LaH2Cl (R-3m)

This crystal was built from LaH2I (R-3m; itself a constructed crystal) by replacing I by Cl.

r2SCAN+D3(BJ): meta-GGA DFT (VASP), gave the structure
HSE06+D3(BJ): hybrid DFT (VASP), at the r2SCAN+D3(BJ) geometry
rev-vdW-DF2: plane-wave DFT (VASP), relaxed for itself
RPA@r2SCAN: random-phase approximation (VASP), at the r2SCAN+D3(BJ) geometry

Computing times, on virtual CPUs of a shared Intel Xeon server
Method | k-points | One run
r2SCAN+D3(BJ) (VASP) | 7×7×7 | 24 min on 1 CPU
rev-vdW-DF2 (VASP) | 7×7×7 | 2.7 min on 1 CPU
r2SCAN+rVV10 (VASP) | 7×7×7 | 4.6 min on 2 CPUs
DD-r2SCANH (VASP) | 4×4×4 | 1.9 min on 12 CPUs
HSE06+D3(BJ) (VASP) | 4×4×4 | 4.4 min on 12 CPUs
RPA@r2SCAN (VASP) | n/a | 33 min on 8 CPUs
One run is the wall time to compute the 8-atom cell from scratch, at fixed geometry with those k-points, plus any analysis of its bands, orbitals and charges, which differs between methods. One run of DD-r2SCANH (VASP) leaves out the run for its permittivity. Semilocal runs correct the energies, forces and stresses of HSE06+D3(BJ) (VASP) for a coarse k-mesh, and a single run's time leaves them out. The RPA's time for a cell covers about twenty starts of its program, on the primitive cell and several k-meshes, which count as one run.

The RPA's numerical error is about 5 meV per atom in a crystal with a clear gap and 15 in one without, or at times three times that, so it doesn't resolve smaller differences. The HSE06+D3(BJ) k-mesh is coarse, which can put its gap about 0.05 eV off.

Trigonal, R-3m (No. 166, hexagonal axes), with a = 3.992 Å, c = 29.855 Å
H 6c (0, 0, 0.1886), 6c (0, 0, 0.4501)
Cl 6c (0, 0, 0.2852)
La 6c (0, 0, 0.1083)

Property | r2SCAN+D3(BJ) | HSE06+D3(BJ) | rev-vdW-DF2 | RPA@r2SCAN
Band gap (eV) | 2.64 | 3.18 | 2.26 | n/a
Formation energy (eV/atom) | −1.458 | n/a | −1.325 | −1.330
Volume per atom (Å³) | 17.17 | n/a | 17.14 | n/a
Bulk modulus (GPa) | 36 | n/a | 34 | n/a
Harmonic-mean electron mass (m_e) | 2.498 | 1.931 | 3.039 | n/a
Harmonic-mean hole mass (m_e) | 0.51 | 0.42 | 0.53 | n/a
Shear modulus (GPa) | 22 | n/a | 20 | n/a
Highest TO phonon at Γ (cm⁻¹) | n/a | n/a | 1134 | n/a

In r2SCAN+D3(BJ) the gap is indirect; the valence edge is mainly H s and La f; the conduction edge is mainly La f and La d.

At 0 K, rev-vdW-DF2 finds no imaginary vibration at the zone centre.